Relaxed structures from a DFT study of the reaction BH2* → BH* + H* (decomposition of an adsorbed fragment; the group's H moves to a surface Ge atom that is three or more bonds from its site, and its B atom bonds to a surface Ge atom that is bonded to its site) at the two atoms of one dimer (Ge-BH2 and Ge-H) on otherwise clean Ge(001)-2×1, strained by +1.5% in its plane

They can include metastable forms and reference structures, such as a clean host or a free molecule. Learned potentials proposed many of the starting structures, and made any amorphous part.

A slab (BGe112H35), relaxed in r2SCAN+rVV10 with the first 64 atoms held:
148
Lattice="16.241 0 0 0 16.241 0 0 0 25" pbc="T T F"
H 2.03 0.848 6
H 6.09 0.848 6
H 10.151 0.848 6
H 14.211 0.848 6
H 2.03 3.212 6
H 6.09 3.212 6
H 10.151 3.212 6
H 14.211 3.212 6
H 2.03 4.908 6
H 6.09 4.908 6
H 10.151 4.908 6
H 14.211 4.908 6
H 2.03 7.272 6
H 6.09 7.272 6
H 10.151 7.272 6
H 14.211 7.272 6
H 2.03 8.969 6
H 6.09 8.969 6
H 10.151 8.969 6
H 14.211 8.969 6
H 2.03 11.333 6
H 6.09 11.333 6
H 10.151 11.333 6
H 14.211 11.333 6
H 2.03 13.029 6
H 6.09 13.029 6
H 10.151 13.029 6
H 14.211 13.029 6
H 2.03 15.393 6
H 6.09 15.393 6
H 10.151 15.393 6
H 14.211 15.393 6
Ge 2.03 2.03 6.987
Ge 6.09 2.03 6.987
Ge 10.151 2.03 6.987
Ge 14.211 2.03 6.987
Ge 2.03 6.09 6.987
Ge 6.09 6.09 6.987
Ge 10.151 6.09 6.987
Ge 14.211 6.09 6.987
Ge 2.03 10.151 6.987
Ge 6.09 10.151 6.987
Ge 10.151 10.151 6.987
Ge 14.211 10.151 6.987
Ge 2.03 14.211 6.987
Ge 6.09 14.211 6.987
Ge 10.151 14.211 6.987
Ge 14.211 14.211 6.987
Ge 0 2.03 8.387
Ge 4.06 2.03 8.387
Ge 8.121 2.03 8.387
Ge 12.181 2.03 8.387
Ge 0 6.09 8.387
Ge 4.06 6.09 8.387
Ge 8.121 6.09 8.387
Ge 12.181 6.09 8.387
Ge 0 10.151 8.387
Ge 4.06 10.151 8.387
Ge 8.121 10.151 8.387
Ge 12.181 10.151 8.387
Ge 0 14.211 8.387
Ge 4.06 14.211 8.387
Ge 8.121 14.211 8.387
Ge 12.181 14.211 8.387
Ge 8.107 -0.001 9.79
Ge 16.217 -0.001 9.791
Ge 4.086 4.064 9.799
Ge 8.065 4.063 9.791
Ge 12.177 4.066 9.798
Ge 16.175 4.059 9.779
Ge 4.108 8.11 9.76
Ge 8.106 8.118 9.772
Ge 12.245 8.112 9.765
Ge 16.23 8.118 9.779
Ge 4.061 12.19 9.769
Ge 8.076 12.182 9.774
Ge 12.212 12.193 9.767
Ge 16.184 12.185 9.773
Ge 4.129 16.236 9.789
Ge 12.22 16.233 9.8
Ge 2.063 0.001 11.081
Ge 1.994 4.059 11.081
Ge 10.104 4.089 11.13
Ge 2.065 8.118 11.079
Ge 10.188 8.107 11.055
Ge 1.995 12.183 11.081
Ge 10.147 12.213 11.062
Ge 10.157 16.226 11.13
Ge 6.096 8.09 11.232
Ge 6.055 12.198 11.229
Ge 6.084 4.073 11.31
Ge 14.178 4.054 11.276
Ge 14.239 8.115 11.259
Ge 14.196 12.196 11.264
Ge 6.132 16.233 11.3
Ge 14.224 16.233 11.291
Ge 10.28 10.159 12.337
Ge 2.054 10.15 12.449
Ge 2.027 2.03 12.456
Ge 10.136 2.037 12.478
Ge 2.025 6.09 12.452
Ge 10.091 6.134 12.499
Ge 2.025 14.213 12.454
Ge 10.145 14.188 12.511
Ge 6.036 10.146 12.594
Ge 6.096 2.029 12.748
Ge 14.201 2.028 12.736
Ge 14.217 6.089 12.715
Ge 14.266 10.151 12.681
Ge 6.089 14.179 12.748
Ge 6.112 6.117 12.773
Ge 14.189 14.206 12.75
Ge 8.252 10.128 13.634
Ge 12.132 10.156 13.933
Ge 3.96 1.905 14.047
Ge 0.092 2.147 14.045
Ge 0.094 5.96 14.047
Ge 12.076 6.129 14.008
Ge 3.959 6.219 14.04
Ge 3.992 10.023 14.038
Ge 0.121 10.269 14.032
Ge 0.09 14.076 14.045
Ge 3.957 14.333 14.044
Ge 12.074 1.886 14.064
Ge 8.22 2.148 14.078
Ge 8.198 14.024 14.134
Ge 12.046 14.278 14.063
Ge 8.234 6.124 14.155
Ge 11.128 4.023 14.843
Ge 3.063 4.062 14.816
Ge 1.006 8.113 14.811
Ge 3.075 12.173 14.809
Ge 0.991 16.231 14.815
Ge 9.145 16.213 14.876
Ge 11.408 8.186 15.201
Ge 11.484 12.151 15.19
Ge 8.919 8.306 15.328
Ge 9 11.928 15.36
Ge 0.66 4.053 15.631
Ge 3.409 8.121 15.629
Ge 0.673 12.169 15.627
Ge 3.394 16.239 15.633
Ge 11.54 16.207 15.628
Ge 8.757 4.097 15.652
B 8.08 10.139 15.814
H 6.913 10.157 16.075
H 11.983 8.199 16.63
H 11.996 12.079 16.642

A slab (BGe112H35), relaxed in r2SCAN+rVV10 with the first 64 atoms held:
148
Lattice="16.241 0 0 0 16.241 0 0 0 25" pbc="T T F"
H 2.03 0.848 6
H 6.09 0.848 6
H 10.151 0.848 6
H 14.211 0.848 6
H 2.03 3.212 6
H 6.09 3.212 6
H 10.151 3.212 6
H 14.211 3.212 6
H 2.03 4.908 6
H 6.09 4.908 6
H 10.151 4.908 6
H 14.211 4.908 6
H 2.03 7.272 6
H 6.09 7.272 6
H 10.151 7.272 6
H 14.211 7.272 6
H 2.03 8.969 6
H 6.09 8.969 6
H 10.151 8.969 6
H 14.211 8.969 6
H 2.03 11.333 6
H 6.09 11.333 6
H 10.151 11.333 6
H 14.211 11.333 6
H 2.03 13.029 6
H 6.09 13.029 6
H 10.151 13.029 6
H 14.211 13.029 6
H 2.03 15.393 6
H 6.09 15.393 6
H 10.151 15.393 6
H 14.211 15.393 6
Ge 2.03 2.03 6.987
Ge 6.09 2.03 6.987
Ge 10.151 2.03 6.987
Ge 14.211 2.03 6.987
Ge 2.03 6.09 6.987
Ge 6.09 6.09 6.987
Ge 10.151 6.09 6.987
Ge 14.211 6.09 6.987
Ge 2.03 10.151 6.987
Ge 6.09 10.151 6.987
Ge 10.151 10.151 6.987
Ge 14.211 10.151 6.987
Ge 2.03 14.211 6.987
Ge 6.09 14.211 6.987
Ge 10.151 14.211 6.987
Ge 14.211 14.211 6.987
Ge 0 2.03 8.387
Ge 4.06 2.03 8.387
Ge 8.121 2.03 8.387
Ge 12.181 2.03 8.387
Ge 0 6.09 8.387
Ge 4.06 6.09 8.387
Ge 8.121 6.09 8.387
Ge 12.181 6.09 8.387
Ge 0 10.151 8.387
Ge 4.06 10.151 8.387
Ge 8.121 10.151 8.387
Ge 12.181 10.151 8.387
Ge 0 14.211 8.387
Ge 4.06 14.211 8.387
Ge 8.121 14.211 8.387
Ge 12.181 14.211 8.387
Ge 4.114 0 9.778
Ge 8.102 0.001 9.784
Ge 16.212 0 9.789
Ge 4.071 4.06 9.788
Ge 8.058 4.061 9.784
Ge 12.177 4.062 9.791
Ge 16.171 4.058 9.777
Ge 4.126 8.121 9.777
Ge 8.108 8.12 9.777
Ge 12.25 8.11 9.764
Ge 16.232 8.122 9.786
Ge 4.079 12.179 9.786
Ge 8.077 12.18 9.78
Ge 12.22 12.195 9.764
Ge 16.185 12.181 9.78
Ge 12.221 16.236 9.792
Ge 2.055 0.001 11.079
Ge 1.986 4.059 11.08
Ge 10.102 4.082 11.111
Ge 2.072 8.122 11.084
Ge 10.193 8.104 11.051
Ge 2.001 12.179 11.085
Ge 10.156 12.213 11.052
Ge 10.156 16.227 11.111
Ge 6.111 0.006 11.27
Ge 6.063 4.062 11.282
Ge 14.174 4.051 11.272
Ge 6.119 8.122 11.274
Ge 14.234 8.119 11.271
Ge 6.077 12.168 11.271
Ge 14.192 12.191 11.276
Ge 14.22 16.234 11.287
Ge 10.322 10.161 12.315
Ge 2.018 2.029 12.454
Ge 10.131 2.034 12.464
Ge 2.018 6.09 12.451
Ge 10.092 6.118 12.479
Ge 2.059 10.15 12.463
Ge 2.013 14.213 12.451
Ge 10.152 14.198 12.488
Ge 6.08 2.029 12.73
Ge 14.194 2.027 12.734
Ge 6.075 6.097 12.73
Ge 14.211 6.084 12.711
Ge 6.118 10.148 12.738
Ge 14.236 10.151 12.715
Ge 6.048 14.204 12.704
Ge 14.177 14.21 12.747
Ge 8.407 10.13 13.758
Ge 3.952 1.901 14.042
Ge 0.084 2.15 14.044
Ge 0.088 5.962 14.046
Ge 12.071 6.109 14.005
Ge 3.95 6.211 14.037
Ge 12.096 10.153 13.99
Ge 0.114 10.272 14.042
Ge 0.079 14.081 14.04
Ge 8.154 14.103 14.038
Ge 3.941 14.334 14.038
Ge 12.064 1.882 14.06
Ge 8.202 2.153 14.054
Ge 8.185 6.041 14.066
Ge 3.99 10.018 14.074
Ge 12.037 14.29 14.061
Ge 11.111 4.011 14.831
Ge 3.055 4.056 14.813
Ge 0.998 8.115 14.818
Ge 3.067 12.174 14.819
Ge 0.983 16.234 14.812
Ge 9.124 16.237 14.848
Ge 11.341 8.129 15.217
Ge 11.428 12.197 15.212
Ge 8.805 8.128 15.369
Ge 8.897 12.126 15.437
Ge 0.654 4.055 15.63
Ge 8.726 4.088 15.633
Ge 3.4 8.103 15.642
Ge 0.663 12.18 15.629
Ge 3.387 16.238 15.63
Ge 11.517 16.211 15.634
B 8.788 10.117 15.912
H 9.912 10.149 16.335
H 11.921 8.151 16.646
H 11.961 12.126 16.657
